Relaxed structures: amorphous SiO2/HfO2 with an oxide layer of 75% W and 25% Zr

Each slab has the added oxide between SiO2 below and HfO2 above. Learned potentials melted, quenched and relaxed it. DFT then relaxed only its middle, for up to 12 steps.

A slab (Hf24O118Si24W6Zr2), relaxed in r2SCAN:
174
Lattice="10.5 0 0 0 10.5 0 0 0 30" pbc="T T F"
O 0.204 5.249 5.044
O 2.096 7.242 5.177
O 9.776 2.42 5.299
O 7.091 1.838 5.444
O 10 7.893 5.4
O 7.37 8.236 5.382
O 4.869 7.239 5.513
O 8.949 10.359 5.508
Si 0.604 6.722 5.665
Si 8.625 1.405 5.931
Si 10.411 3.842 5.881
O 4.255 3.054 6.049
Si 3.409 7.758 6.022
Si 8.78 8.806 5.981
O 3.461 9.398 6.046
Si 6.324 7.329 6.235
Si 5.748 2.313 6.332
O 7.015 5.874 6.424
O 1.421 3.504 6.464
O 9.135 4.276 6.794
O 5.224 0.851 6.853
O 2.651 1.291 7.04
Si 2.862 2.906 6.971
Si 3.783 0.12 7.078
O 6.499 3.457 7.204
Si 7.624 4.631 7.248
O 0.657 6.54 7.282
O 3.221 7.095 7.5
O 8.755 1.414 7.574
O 8.639 8.682 7.629
O 6.136 8.044 7.699
Si 1.826 6.92 8.323
O 3.176 3.6 8.429
O 3.758 9.966 8.539
Si 7.291 8.768 8.589
O 7.843 4.937 8.812
O 7.026 10.352 8.836
Si 8.005 1.16 9.014
O 5.237 4.802 9.188
O 1.709 8.3 9.175
O 2.382 5.802 9.358
O 7.114 2.458 9.492
Si 3.616 4.721 9.466
Si 6.667 4.068 9.66
Si 2.833 9.385 9.758
O 7.608 8.067 9.98
O 9.194 0.779 10.075
O 1.795 10.353 10.557
O 3.987 8.827 10.768
O 3.475 4.327 11.01
O 6.474 4.16 11.255
O 8.621 5.96 11.303
Zr 10.428 10.336 11.281
W 8.029 7.468 11.776
O 9.45 8.656 11.807
O 6.107 7.658 11.948
Si 5.018 8.857 12.028
O 5.839 10.273 12.184
Si 3.166 4.835 12.498
Si 5.963 3.883 12.748
O 8.053 1.238 12.799
O 2.838 6.396 12.796
O 1.86 3.968 12.9
O 5.743 2.305 13.032
O 0.012 0.652 13.066
Si 6.494 0.885 13.167
O 4.571 4.549 13.253
O 4.137 8.628 13.355
O 7.132 4.625 13.594
O 7.984 7.056 13.646
Si 9.353 1.555 13.741
O 9.938 3.075 13.721
Si 3.013 7.596 13.878
Si 0.773 3.915 14.077
O 1.599 8.427 14.057
O 0.364 5.423 14.509
O 6.491 0.343 14.699
W 7.395 5.798 15.03
O 8.824 1.276 15.267
O 1.588 3.214 15.318
O 3.329 7.181 15.408
O 2.803 10.326 15.505
O 6.056 6.76 15.588
W 1.487 9.029 15.871
O 6.987 4.282 16.027
Si 0.026 5.926 16.033
O 0.106 9.991 16.019
O 8.894 6.136 16.06
O 3.919 3.735 16.298
W 7.364 0.821 16.373
O 0.667 7.348 16.374
O 5.528 1.398 16.792
W 2.245 3.774 16.965
O 0.49 4.707 16.984
Hf 3.976 0.066 17.09
Hf 4.443 7.065 17.117
O 5.037 8.983 17.087
O 7.737 9.85 17.241
Zr 5.708 3.674 17.463
O 2.4 2.077 17.647
O 7.779 2.073 17.594
O 2.768 5.516 17.59
O 2.396 9.043 17.593
O 5.476 5.534 17.827
O 3.853 0.315 19.178
O 3.963 3.692 19.235
O 3.898 7.333 19.167
O 6.651 7.657 19.237
O 6.53 3.338 19.329
O 9.103 3.426 19.301
O 9.033 0.571 19.398
O 1.435 3.825 19.365
O 1.379 0.291 19.523
O 6.58 0.514 19.474
O 1.363 7.262 19.522
Hf 7.675 9.277 19.456
Hf 2.652 5.58 19.656
Hf 2.549 8.996 19.692
Hf 2.633 2.05 19.763
W 8.009 2.108 19.824
O 9.379 8.852 20.488
O 9.415 5.595 20.819
Hf 5.439 7.251 20.777
Hf 5.186 0.281 20.919
Hf 10.484 0.27 20.896
Hf 5.315 3.894 20.903
Hf 10.441 3.895 20.861
O 4.107 5.589 21.012
Hf 10.482 7.195 20.972
O 4.113 9.033 21.03
O 4.134 2.026 21.159
O 1.306 2.072 21.336
O 9.257 2.071 21.303
O 6.678 9.156 21.317
O 6.76 2.126 21.373
O 1.397 5.486 21.375
O 6.537 5.544 21.361
O 1.303 9.083 21.39
O 0.223 0.314 23.014
O 5.471 0.313 23.015
O 0.222 3.812 23.011
O 5.471 3.813 23.017
O 0.221 7.319 23.013
O 5.472 7.312 23.013
O 2.75 0.317 23.208
O 8 0.311 23.214
O 2.75 3.816 23.21
O 7.998 3.81 23.21
O 2.749 7.318 23.205
O 7.999 7.314 23.212
Hf 1.636 2.066 23.496
Hf 6.884 2.06 23.5
Hf 1.635 5.568 23.494
Hf 6.885 5.562 23.498
Hf 1.633 9.068 23.494
Hf 6.885 9.063 23.499
Hf 4.219 0.314 24.6
Hf 9.473 0.312 24.602
Hf 4.221 3.815 24.601
Hf 9.472 3.811 24.597
Hf 4.219 7.316 24.597
Hf 9.472 7.315 24.599
O 0.267 2.066 24.97
O 3.074 2.067 25.025
O 5.516 2.063 24.973
O 8.325 2.063 25.027
O 0.268 5.567 24.967
O 3.075 5.568 25.02
O 5.518 5.567 24.973
O 8.327 5.562 25.022
O 0.263 9.068 24.969
O 3.069 9.067 25.024
O 5.51 9.063 24.967
O 8.32 9.063 25.032

A slab (Hf24O118Si24W6Zr2), relaxed in r2SCAN:
174
Lattice="10.5 0 0 0 10.5 0 0 0 30" pbc="T T F"
O 7.592 0.254 5.081
O 5.003 0.852 5.072
O 8.409 8.034 5.087
O 10.147 10.115 5.307
O 2.281 0.068 5.358
O 4.732 4.597 5.521
O 7.334 5.437 5.459
O 6.743 2.852 5.627
Si 8.635 9.6 5.609
Si 6.46 1.243 5.742
O 3.147 2.494 5.825
O 2.041 4.934 5.795
Si 3.574 0.929 5.87
O 9.927 5.965 5.892
Si 8.407 6.592 5.917
Si 6.264 4.363 6.077
Si 3.355 4.049 6.21
Si 0.918 10.482 6.256
Si 0.693 5.272 6.663
O 0.814 1.424 6.979
O 8.428 9.501 7.218
O 3.861 0.274 7.346
O 6.341 0.931 7.334
O 0.218 3.897 7.328
O 7.872 6.981 7.409
O 5.873 8.886 7.525
O 0.94 9.397 7.46
O 6.105 4.55 7.709
O 3.555 4.084 7.836
O 1.153 6.205 7.89
Si 7.405 8.448 7.914
Si 5.293 10.36 7.987
Si 0.314 2.493 8.069
O 9.287 2.164 8.462
Si 4.897 4.13 8.749
Si 0.534 9.423 9.047
O 1.214 2.537 9.425
Si 1.041 6.573 9.437
O 5.281 2.745 9.482
O 0.171 7.928 9.513
O 7.518 8.359 9.523
O 9.757 10.336 9.476
O 5.12 10.35 9.594
Si 9.023 1.261 9.789
O 4.697 5.272 9.872
O 1.858 9.856 9.871
O 7.446 1.28 10.123
O 2.53 6.775 10.086
O 0.189 5.434 10.182
O 5 7.795 10.315
Si 6.438 2.481 10.616
O 7.29 3.872 10.711
Si 3.971 6.427 10.727
Si 6.717 7.819 10.795
Si 4.941 9.461 10.912
Si 0.859 2.355 11.027
O 9.796 1.902 11.067
O 7.234 6.469 11.391
Si 2.075 10.112 11.469
O 1.795 1.193 11.62
O 6.338 9.132 11.707
Si 0.162 5.117 11.779
O 3.672 9.822 11.765
O 1.006 3.719 11.891
Si 7.574 4.93 11.919
O 5.743 2.089 12.017
O 9.145 4.908 12.274
O 4.141 6.324 12.279
O 1.24 9.039 12.31
O 0.822 6.365 12.519
O 6.645 4.57 13.148
Si 1.098 7.761 13.358
Zr 5.617 2.964 13.824
O 2.039 0.863 14.11
O 4.047 4.104 14.144
O 2.457 7.494 14.143
O 10.224 8.071 14.187
Zr 3.983 6.058 14.388
O 7.46 2.522 14.855
O 4.654 1.547 15.075
O 5.668 6.12 15.431
W 2.981 1.009 15.528
O 8.377 5.09 15.881
Hf 9.502 8.429 15.969
O 7.675 9.717 16.19
W 8.154 3.395 16.276
O 3.084 6.144 16.292
O 2.948 9.912 16.331
O 1.044 4.465 16.536
O 10.453 9.959 16.602
O 0.468 7.247 16.737
O 1.938 1.82 16.806
O 7.968 7.448 17.031
O 9.59 2.778 17.163
Hf 6.6 5.87 17.15
O 6.753 3.668 17.307
W 1.617 6.005 17.297
W 6.805 9.103 17.625
O 5.614 7.636 17.772
O 5.574 10.381 17.816
Hf 1.46 10.308 17.854
Hf 0.882 3.263 18.249
O 2.868 4.053 18.36
O 5.112 5.227 18.584
O 0.54 5.241 18.82
O 2.434 6.792 18.848
O 0.617 1.336 18.998
O 7.762 5.562 19.127
O 7.88 9.328 19.11
O 2.852 9.576 19.149
O 0.328 9.219 19.165
O 3.134 1.849 19.288
O 5.503 2.278 19.396
O 8.388 1.757 19.584
W 4.203 3.698 19.602
Hf 4.404 7.013 19.616
Hf 4.525 0.306 19.724
Hf 9.574 0.167 19.874
O 5.245 8.879 19.964
O 1.032 3.548 20.478
O 3.646 5.286 20.525
Hf 1.603 5.663 20.632
Hf 7.028 2.236 20.848
O 6.046 4.146 20.81
Hf 1.871 1.785 20.946
W 7.462 5.489 20.86
O 6.021 6.786 20.905
Hf 1.707 8.911 20.87
O 6.094 0.39 21.036
Hf 6.94 8.896 21.039
O 0.625 7.248 21.089
O 0.609 0.197 21.283
O 3.566 3.118 21.299
O 3.215 7.502 21.266
O 3.278 0.186 21.394
O 8.444 3.93 21.367
O 8.366 7.098 21.363
O 8.498 10.3 21.46
O 2.067 1.927 23.021
O 7.316 1.931 23.032
O 2.065 5.431 23.025
O 7.312 5.433 23.038
O 2.063 8.922 23.021
O 7.31 8.926 23.034
O 4.596 1.927 23.222
O 9.843 1.929 23.226
O 4.595 5.427 23.219
O 9.841 5.428 23.226
O 4.592 8.924 23.227
O 9.839 8.924 23.23
Hf 3.483 0.175 23.504
Hf 8.731 0.176 23.516
Hf 3.481 3.676 23.504
Hf 8.729 3.677 23.519
Hf 3.478 7.175 23.507
Hf 8.725 7.176 23.52
Hf 0.821 1.925 24.61
Hf 6.066 1.925 24.616
Hf 0.815 5.425 24.612
Hf 6.06 5.426 24.619
Hf 0.819 8.922 24.611
Hf 6.064 8.924 24.619
O 2.114 0.173 24.975
O 4.919 0.177 25.038
O 7.361 0.178 24.987
O 10.174 0.176 25.039
O 2.114 3.672 24.978
O 4.917 3.679 25.036
O 7.36 3.673 24.993
O 10.173 3.679 25.04
O 2.114 7.178 24.985
O 4.917 7.173 25.038
O 7.36 7.18 24.999
O 10.172 7.173 25.043

A slab (Hf24O118Si24W6Zr2), relaxed in r2SCAN:
174
Lattice="10.5 0 0 0 10.5 0 0 0 30" pbc="T T F"
O 1.678 7.81 5.02
O 2.26 10.498 5.253
O 1.025 2.388 5.462
O 1.518 5.007 5.518
O 9.948 6.637 5.485
O 4.038 8.484 5.672
O 7.526 5.428 5.791
Si 1.042 6.544 5.801
Si 2.509 8.99 5.778
Si 2.102 1.363 6.128
O 3.497 2.172 6.118
O 5.747 3.474 6.192
Si 0.705 3.779 6.237
O 9.637 4.157 6.211
O 5.216 6.1 6.152
O 5.687 0.768 6.278
Si 9.001 5.64 6.339
Si 6.244 4.941 6.638
Si 4.978 2.168 6.732
Si 4.938 7.596 6.68
O 6.199 8.6 6.952
O 2.074 9.091 7.33
O 1.365 6.654 7.4
Si 6.011 10.142 7.419
O 1.629 1.094 7.676
O 0.963 3.523 7.839
O 8.922 6.267 7.831
O 4.189 7.248 8.048
O 7.383 0.137 8.087
O 9.574 1.588 8.136
O 6.573 4.87 8.245
Si 1.471 7.997 8.326
O 4.911 2.234 8.375
O 4.709 10.22 8.445
Si 0.591 2.062 8.479
O 10.448 8.305 8.753
Si 8.236 1.189 8.955
O 7.403 2.558 8.963
Si 9.196 7.296 9.058
Si 4.68 0.992 9.439
O 7.811 8.106 9.424
Si 6.765 3.9 9.519
Si 3.946 7.324 9.629
O 2.424 7.924 9.659
O 0.761 2.211 10.075
O 3.882 5.883 10.313
O 5.221 8.087 10.319
O 3.417 0.859 10.422
O 5.928 0.872 10.438
O 5.401 3.756 10.377
O 9.552 6.458 10.413
O 8.486 0.705 10.49
O 7.876 4.469 10.523
Si 6.799 8.088 10.711
O 2.794 3.637 10.981
Si 4.145 4.497 11.071
Si 8.437 5.721 11.339
Si 7.148 0.457 11.387
Si 1.474 2.796 11.41
O 7.212 6.782 11.576
O 7.047 9.367 11.692
Si 3.347 0.851 12.069
O 1.9 1.523 12.338
O 0.536 3.753 12.292
O 4.449 1.92 12.611
O 4.593 4.769 12.601
O 7.044 1.404 12.696
O 8.971 5.201 12.748
O 3.597 9.931 12.789
Si 9.937 4.085 13.438
Si 5.754 1.975 13.541
O 9.213 2.699 13.868
O 4.325 6.797 13.975
O 1.838 7.896 13.954
O 6.791 6.157 14.138
O 9.676 7.991 14.148
O 5.972 3.433 14.2
O 0.201 0.017 14.346
W 5.237 5.26 14.29
Zr 3.732 8.702 14.367
O 5.525 0.909 14.738
O 8.001 10.001 14.651
O 10.451 4.771 14.797
O 5.823 8.788 14.78
Zr 7.788 7.851 14.909
W 0.609 8.848 14.884
Hf 9.162 1.16 15.055
O 3.62 4.808 15.454
O 2.417 9.626 15.621
W 6.355 10.24 15.97
O 5.872 5.253 16.242
O 7.474 1.202 16.431
O 8.676 6.811 16.384
O 3.804 7.473 16.501
O 0.132 8.645 16.618
Hf 9.963 5.201 16.653
O 1.39 6.16 16.651
O 9.978 1.588 16.792
O 8.25 4.019 16.845
W 3.121 5.897 16.84
O 7.412 8.893 16.817
O 4.858 10.124 16.904
O 2.402 1.712 17.073
O 5.182 3.09 17.609
O 0.526 3.802 17.625
W 6.598 4.26 17.62
Hf 2.782 10.083 17.618
Hf 9.067 8.155 18.055
Hf 8.538 1.474 18.293
W 1.191 2.245 18.28
O 3.463 5.345 18.521
O 1.145 0.259 18.567
O 9.859 6.215 18.554
O 9.167 10.084 18.565
O 6.561 5.593 18.811
O 6.767 0.464 18.932
O 7.241 2.96 18.961
O 2.863 8.685 19.02
O 3.819 0.562 19.062
Hf 5.313 1.882 19.309
O 10.127 1.9 19.486
O 2.193 3.001 19.556
O 7.654 8.107 19.556
O 10.394 8.321 19.959
Hf 10.481 10.331 20.298
Hf 3.378 4.547 20.548
Hf 10.367 6.431 20.458
Hf 6.612 6.65 20.549
Hf 6.92 9.789 20.538
O 4.713 3.148 20.587
Hf 3.61 9.647 20.57
O 5.389 8.365 20.655
O 1.64 5.689 21.003
O 1.8 0.106 21.09
O 8.624 0.247 21.081
O 5.255 0.437 21.057
O 4.92 5.76 21.071
O 8.522 6.019 21.088
O 3.374 4.365 22.722
O 6.877 4.365 22.724
O 10.377 4.367 22.725
O 3.376 9.615 22.711
O 6.874 9.617 22.712
O 10.377 9.62 22.71
O 3.375 1.641 22.906
O 6.876 1.642 22.909
O 10.376 1.646 22.907
O 3.376 6.889 22.917
O 6.877 6.889 22.915
O 10.377 6.892 22.905
Hf 1.625 0.527 23.193
Hf 5.125 0.525 23.192
Hf 8.626 0.528 23.192
Hf 1.625 5.774 23.206
Hf 5.126 5.775 23.207
Hf 8.627 5.774 23.207
Hf 3.376 3.107 24.302
Hf 6.876 3.107 24.304
Hf 10.376 3.108 24.305
Hf 3.376 8.363 24.298
Hf 6.877 8.364 24.298
Hf 10.377 8.362 24.293
O 1.626 1.958 24.724
O 5.124 1.958 24.722
O 8.626 1.958 24.726
O 1.627 4.401 24.678
O 5.125 4.4 24.677
O 8.625 4.4 24.68
O 1.621 7.213 24.728
O 5.126 7.214 24.73
O 8.63 7.214 24.727
O 1.625 9.653 24.664
O 5.124 9.654 24.665
O 8.622 9.653 24.661

A slab (Hf24O118Si24W6Zr2), relaxed in r2SCAN:
174
Lattice="10.5 0 0 0 10.5 0 0 0 31" pbc="T T F"
O 8.34 2.939 5.459
O 9.342 5.638 5.699
O 2.795 9.296 5.889
O 4.373 0.968 6.047
O 0.24 7.899 6.023
O 0.444 3.66 6.057
Si 9.357 4.074 6.145
O 2.63 5.498 6.164
O 7.881 7.636 6.42
O 5.598 9.187 6.469
O 5.832 3.13 6.587
Si 9.432 7.019 6.566
Si 4.148 9.952 6.595
O 2.979 3.093 6.664
Si 1.805 4.212 6.789
O 5.072 6.774 6.757
Si 1.552 8.604 6.762
Si 4.413 2.364 6.895
Si 7.42 2.819 6.867
Si 6.339 7.835 7.034
Si 3.541 6.37 7.212
O 8.438 3.956 7.543
O 2.469 7.542 7.627
O 0.802 9.751 7.626
O 7.462 1.465 7.801
O 9.897 6.681 8.106
O 1.189 4.68 8.246
O 3.784 10.035 8.187
O 4.423 2.023 8.484
O 3.766 5.393 8.487
O 6.7 7.83 8.611
Si 0.62 0.262 8.865
O 9.77 1.144 8.851
O 1.883 1.278 8.865
Si 3.447 0.871 9.049
Si 0.252 5.694 9.107
Si 8.202 1.289 9.255
O 7.451 0.082 10.084
O 9.849 4.831 10.142
Si 4.22 5.521 10.06
O 5.786 5.898 10.127
Si 6.71 7.209 10.088
O 8.014 2.577 10.215
O 1.066 6.597 10.158
O 0.848 10.006 10.297
O 3.791 0.543 10.507
O 8.157 6.709 10.573
O 3.468 6.74 10.838
O 4.049 4.119 10.858
O 6.263 8.39 11.069
Si 8.982 5.545 11.296
Si 6.795 9.866 11.433
Si 1.971 6.87 11.471
Si 7.727 2.89 11.783
Si 1.242 9.837 11.875
O 5.505 0.048 12.129
Si 3.987 0.603 12.072
O 6.153 2.979 12.053
O 8.237 4.391 12.111
O 1.432 8.254 12.074
Si 4.628 3.458 12.248
O 9.763 6.344 12.525
O 8.014 9.757 12.492
O 3.832 2.104 12.614
O 2.637 10.358 12.566
O 0.024 0.007 12.684
O 8.514 1.815 12.703
O 1.958 5.933 12.796
Si 9.018 0.331 13.186
O 4.362 4.467 13.47
W 9.332 6.635 14.3
Zr 2.799 5.198 14.409
O 7.726 7.149 14.355
O 6.045 0.507 14.465
O 9.041 0.167 14.781
O 1.461 3.864 14.767
O 9.427 5.112 15.188
O 10.402 7.818 15.255
O 4.369 2.103 16.008
O 9.895 2.528 15.957
O 4.038 5.915 15.955
W 5.8 0.841 16.101
O 4.337 9.728 16.143
W 0.317 3.98 16.339
O 1.247 5.913 16.298
O 7.098 2.136 16.373
Zr 8.681 0.877 16.573
Si 0.713 7.395 16.676
O 6.635 5.913 16.795
O 2.053 8.353 16.887
O 7.059 10.205 16.913
O 1.743 3.306 17.274
O 2.249 0.504 17.428
W 5.069 5.933 17.422
W 3.281 9.569 17.544
Hf 3.4 2.361 17.673
O 9.978 4.388 17.887
O 10.252 7.656 17.904
O 4.528 4.176 18.023
O 4.589 7.673 17.986
O 4.65 0.63 18.138
O 9.8 0.654 18.251
O 5.891 5.921 19.503
O 3.318 9.326 19.538
O 0.645 2.247 19.814
O 3.399 2.443 19.765
O 8.724 2.426 19.823
O 0.714 5.914 19.803
O 8.726 5.956 19.788
O 0.676 9.635 19.796
O 5.912 2.46 19.88
O 3.475 5.928 19.943
Hf 10.022 7.641 19.922
O 5.863 9.414 19.94
O 8.751 9.472 19.888
Hf 9.996 4.217 19.966
W 10.063 0.661 20.061
Hf 4.778 7.649 20.118
Hf 4.938 0.704 20.193
Hf 4.774 4.207 20.169
Hf 2.081 2.422 21.346
Hf 7.415 2.497 21.299
Hf 2.051 5.926 21.312
Hf 7.453 5.942 21.299
Hf 2.11 9.434 21.314
Hf 7.391 9.361 21.321
O 0.997 7.741 21.434
O 0.992 4.123 21.465
O 6.273 4.28 21.536
O 6.261 7.572 21.524
O 0.982 0.67 21.604
O 6.413 0.695 21.611
O 3.554 0.623 21.71
O 8.942 0.72 21.663
O 8.806 4.21 21.735
O 8.792 7.661 21.749
O 3.533 7.815 21.75
O 3.521 4.1 21.787
O 2.42 2.436 23.431
O 7.671 2.435 23.421
O 2.421 5.934 23.432
O 7.672 5.935 23.421
O 2.42 9.437 23.432
O 7.671 9.436 23.422
O 4.946 2.431 23.627
O 10.198 2.432 23.622
O 4.946 5.93 23.625
O 10.199 5.933 23.62
O 4.946 9.431 23.627
O 10.197 9.431 23.623
Hf 3.833 0.682 23.919
Hf 9.085 0.681 23.907
Hf 3.833 4.181 23.918
Hf 9.085 4.182 23.906
Hf 3.834 7.681 23.917
Hf 9.085 7.681 23.906
Hf 1.168 2.431 25.014
Hf 6.422 2.43 25.008
Hf 1.167 5.931 25.014
Hf 6.421 5.93 25.007
Hf 1.168 9.43 25.014
Hf 6.422 9.43 25.009
O 0.021 0.681 25.434
O 2.462 0.684 25.391
O 5.275 0.68 25.439
O 7.715 0.684 25.379
O 0.021 4.182 25.436
O 2.462 4.181 25.39
O 5.275 4.181 25.439
O 7.714 4.183 25.377
O 0.02 7.68 25.436
O 2.462 7.683 25.388
O 5.274 7.68 25.439
O 7.714 7.683 25.376

A slab (Hf24O118Si24W6Zr2), relaxed in r2SCAN:
174
Lattice="10.5 0 0 0 10.5 0 0 0 30" pbc="T T F"
O 6.88 1.986 5.123
O 9.453 3.037 5.112
O 0.9 5.006 5.216
O 8.8 5.603 5.337
O 7.811 8.13 5.358
O 8.746 0.333 5.496
O 3.539 5.602 5.514
O 6.226 5.941 5.616
Si 8.409 1.913 5.699
Si 9.922 4.499 5.732
O 1.839 7.519 5.727
O 4.389 0.881 5.775
O 4.967 3.49 5.822
Si 5.539 1.998 6.045
Si 2.026 5.938 5.98
Si 7.684 6.596 5.959
O 10.185 8.838 6.045
O 2.057 10.131 6.027
Si 4.941 5.082 6.132
Si 8.664 9.329 6.106
Si 1.22 8.806 6.469
Si 3.386 0.126 6.816
O 8.416 2.32 7.27
O 10.035 4.465 7.361
O 3.985 9.291 7.502
O 5.978 1.661 7.591
O 1.813 5.718 7.581
O 7.998 6.759 7.574
O 8.048 9.364 7.626
O 4.933 5.23 7.736
O 3.024 1.074 8.06
O 1.264 8.725 8.091
O 1.68 3.224 8.158
Si 0.859 4.606 8.275
O 5.887 7.891 8.285
Si 7.259 2.281 8.385
Si 7.469 8.053 8.426
Si 4.512 8.521 8.803
Si 2.801 2.381 8.938
O 6.763 3.699 8.982
Si 5.271 4.346 9.034
O 4.175 3.172 9.175
O 10.165 10.339 9.319
O 7.835 1.333 9.548
O 3.59 7.392 9.472
Si 0.797 9.185 9.587
O 0.371 4.842 9.792
O 4.876 9.677 9.924
O 7.775 8.166 9.995
Si 9.155 0.716 10.24
O 5.176 5.387 10.24
O 0.077 7.91 10.311
O 2.229 1.963 10.379
Si 3.908 6.296 10.656
O 1.878 9.697 10.712
O 10.053 1.914 10.829
O 2.58 5.423 10.879
Si 1.084 4.982 11.247
Si 1.03 2.093 11.437
O 8.568 10.266 11.412
Si 7.863 8.819 11.471
Si 5.092 9.987 11.468
O 5.436 1.04 11.77
Si 10.401 7.59 11.895
O 4.306 7.039 11.983
O 1.082 3.58 12.069
O 6.326 9.043 12.074
O 0.276 6.046 12.152
O 4.482 3.699 12.253
O 8.845 7.865 12.341
O 3.783 9.606 12.404
Si 2.03 9.807 12.445
O 1.363 0.906 12.534
O 0.94 8.53 12.738
W 5.237 2.412 13.059
Hf 4.585 7.886 13.697
O 9.512 1.628 13.803
O 6.745 3.074 13.78
O 6.008 6.518 14.227
O 2.18 9.955 14.188
O 4.09 1.932 14.308
O 3.055 7.384 14.638
Zr 0.592 0.852 14.706
O 7.065 0.488 14.808
Hf 8.093 2.148 15.085
O 5.671 8.69 15.311
O 0.42 6.591 15.449
Hf 1.487 8.343 15.444
O 10.474 9.692 15.444
O 8.424 6.804 15.561
O 8.719 4.248 15.819
W 6.691 7.095 15.814
O 1.982 2.256 15.914
O 9.852 1.858 16.183
O 4.756 3.544 16.278
O 4.571 0.541 16.41
W 9.805 5.553 16.427
W 3.766 2.159 16.481
Hf 6.416 10.305 16.54
O 0.653 4.303 16.842
O 6.029 5.861 16.877
O 7.369 1.543 17.085
O 7.158 8.426 17.215
O 2.107 8.384 17.308
W 0.387 2.546 17.524
O 1.043 0.844 17.737
O 9.575 6.152 18.091
O 3.637 2.207 18.308
O 9.37 2.738 18.54
O 4.053 6.879 18.585
O 3.56 9.905 18.819
O 6.227 10.298 18.796
Hf 5.585 5.406 18.882
O 8.714 10.225 18.975
O 1.326 2.949 19.119
O 6.268 3.336 19.134
W 2.749 8.041 19.074
Hf 7.548 1.526 19.153
Hf 7.551 8.488 19.293
Hf 2.218 0.86 19.41
O 6.995 6.544 19.415
O 1.388 6.992 19.604
O 1.211 9.59 19.808
O 4.479 4.753 20.389
Hf 10.111 6.266 20.423
Hf 4.826 2.849 20.502
Hf 10.263 3.169 20.543
O 8.969 4.691 20.485
O 9.257 8.188 20.474
Zr 4.914 10.003 20.461
Hf 9.979 10.207 20.537
O 8.928 1.541 20.71
O 3.535 8.428 20.725
O 3.665 1.22 20.792
O 6.267 1.354 20.888
O 6.449 8.709 20.918
O 0.937 1.308 20.981
O 0.958 4.828 21.019
O 5.167 3.102 22.608
O 10.416 3.097 22.599
O 5.167 6.602 22.606
O 10.415 6.601 22.599
O 5.168 10.105 22.607
O 10.417 10.102 22.603
O 2.447 3.104 22.794
O 7.696 3.105 22.801
O 2.446 6.602 22.799
O 7.696 6.606 22.806
O 2.447 10.101 22.798
O 7.697 10.107 22.801
Hf 1.332 1.352 23.08
Hf 6.581 1.355 23.09
Hf 1.334 4.851 23.081
Hf 6.584 4.854 23.091
Hf 1.334 8.352 23.083
Hf 6.585 8.356 23.089
Hf 3.918 3.102 24.19
Hf 9.172 3.102 24.188
Hf 3.92 6.601 24.191
Hf 9.174 6.602 24.191
Hf 3.92 10.102 24.19
Hf 9.171 10.104 24.19
O 2.775 1.355 24.606
O 5.217 1.352 24.567
O 8.026 1.355 24.615
O 10.469 1.353 24.559
O 2.775 4.852 24.612
O 5.218 4.853 24.566
O 8.028 4.853 24.617
O 10.47 4.85 24.556
O 10.47 8.347 24.559
O 2.775 8.353 24.613
O 5.218 8.352 24.563
O 8.028 8.358 24.616
